Relaxed structures: P42/mnm IrO2(110) on P-6m2 WN(10-10)

2 cells of IrO2(110) on 5 of WN(10-10), with [001] along [2-423]; the film is strained by +2.2% and +0.7% in the plane and −0.3% along its normal. The learned potential PET-MAD placed the film on the substrate, for up to three pairs of terminations. DFT then relaxed up to 6 Å on each side of the interface, with the rest of the substrate held and the rest of the film rigid, and the same atoms of each slab alone.

The interface (16 Ir, 25 N, 32 O and 25 W atoms), relaxed in r2SCAN+rVV10:
98
Lattice="-5.6898 2.8878 0 -2.8449 -5.7755 0 0 0 38.4" pbc="T T F"
W -5.689 -2.89 7.391
W -2.845 -2.89 7.391
W -5.689 -0.002 7.391
W -2.845 -0.002 7.391
W -5.689 2.885 7.391
N -4.266 -4.334 8.103
N -7.111 -1.446 8.103
N -4.267 -1.446 8.103
N -1.422 -1.446 8.103
N -4.266 1.442 8.103
W -7.114 -2.889 9.757
W -4.269 -2.889 9.757
W -1.424 -2.889 9.757
W -4.269 -0.001 9.757
W -1.424 -0.001 9.757
N -5.69 -4.33 10.601
N -2.845 -4.33 10.601
N -5.69 -1.442 10.601
N -2.845 -1.442 10.601
N -5.69 1.445 10.601
W -5.69 -2.888 12.236
W -2.845 -2.888 12.236
W -5.69 0 12.236
W -2.845 0 12.236
W 0 0 12.236
N -4.267 -4.332 13.057
N -7.112 -1.444 13.057
N -4.267 -1.444 13.057
N -1.422 -1.444 13.057
N -4.267 1.444 13.057
W -7.108 -2.879 14.693
W -4.298 -2.885 14.707
W -1.422 -2.889 14.709
W -4.237 -0.005 14.708
W -1.428 -0.011 14.693
N -2.878 -4.323 15.467
N -2.828 -1.469 15.469
N -5.706 -1.422 15.47
N -5.657 1.433 15.465
N -2.845 1.443 15.511
W -5.688 -2.857 17.108
W -2.847 -0.039 17.106
W -5.69 2.883 17.101
W -2.83 -2.907 17.396
W -5.704 0.008 17.398
N -4.266 -1.449 17.641
N -7.154 -1.547 17.745
N -1.381 -1.351 17.744
N -4.265 -4.498 18.028
N -4.271 1.599 18.029
O -2.899 -2.463 19.286
O -5.633 -0.439 19.287
Ir -4.248 -5.014 20.278
O -5.174 -3.217 20.318
O -3.36 0.31 20.317
Ir -4.285 2.108 20.278
O -7.948 -1.812 20.372
Ir -4.267 -1.453 20.438
O -0.586 -1.095 20.373
Ir -7.112 -0.009 20.493
O -2.908 -2.247 21.632
O -5.628 -0.664 21.632
O -7.104 -3.599 22.262
O -1.432 0.686 22.262
O -1.972 -4.004 23.521
O -4.825 -2.557 23.532
Ir -2.853 -2.182 23.542
Ir -5.684 -0.732 23.542
O -3.712 -0.358 23.532
O -6.565 1.089 23.52
Ir -2.846 1.43 23.485
Ir -5.69 2.874 23.483
O -1.424 0.707 24.708
O -4.269 2.151 24.708
O -2.846 -2.177 25.46
O -5.691 -0.733 25.46
O -5.137 -3.238 26.668
O -7.982 -1.794 26.668
Ir -4.268 -1.454 26.669
O -0.552 -1.115 26.684
Ir -7.113 -0.01 26.669
O -3.397 0.329 26.684
Ir -1.422 0.713 26.672
Ir -4.267 2.157 26.672
O -2.853 -2.192 27.859
O -5.698 -0.748 27.859
O -4.258 -5.044 28.612
O -7.103 -3.6 28.612
Ir -2.832 -2.15 29.769
Ir -5.677 -0.707 29.769
Ir -5.676 -4.315 29.857
O -1.957 -3.967 29.898
Ir -8.521 -2.871 29.857
O -4.801 -2.523 29.898
O -3.704 -0.334 29.894
O -6.549 1.11 29.894
O -4.255 -5.04 30.993
O -7.1 -3.596 30.993

The strained slab of P42/mnm IrO2(110) alone (16 Ir and 32 O atoms), relaxed in r2SCAN+rVV10:
48
Lattice="-5.6898 2.8878 0 -2.8449 -5.7755 0 0 0 25.6" pbc="T T F"
O -2.842 -2.179 6.906
O -5.687 -0.735 6.906
O -5.138 -3.247 8.04
O -7.982 -1.803 8.04
O -0.548 -1.114 8.04
O -3.393 0.33 8.04
Ir -4.265 -1.458 8.058
Ir -7.11 -0.014 8.058
Ir -1.42 0.708 8.138
Ir -4.265 2.151 8.138
O -2.844 -2.183 9.276
O -5.689 -0.739 9.276
O -1.424 0.699 10.038
O -4.269 2.143 10.038
O -1.976 -4.01 11.218
O -4.821 -2.566 11.218
Ir -2.847 -2.187 11.217
Ir -5.692 -0.743 11.217
O -3.718 -0.365 11.219
O -6.562 1.079 11.219
Ir -2.846 1.422 11.228
Ir -5.691 2.866 11.228
O -1.425 0.697 12.424
O -4.27 2.141 12.424
O -2.848 -2.187 13.176
O -5.692 -0.743 13.176
O -5.139 -3.248 14.384
O -7.984 -1.804 14.384
Ir -4.27 -1.464 14.385
O -0.554 -1.125 14.4
Ir -7.115 -0.021 14.385
O -3.399 0.319 14.4
Ir -1.424 0.703 14.387
Ir -4.269 2.147 14.387
O -2.855 -2.202 15.575
O -5.7 -0.758 15.575
O -4.26 -5.054 16.328
O -7.105 -3.61 16.328
Ir -2.833 -2.161 17.485
Ir -5.678 -0.717 17.485
Ir -5.678 -4.326 17.573
Ir -8.523 -2.882 17.573
O -4.803 -2.533 17.614
O -7.648 -1.089 17.614
O -3.706 -0.345 17.61
O -6.551 1.099 17.61
O -4.257 -5.05 18.709
O -7.101 -3.606 18.709
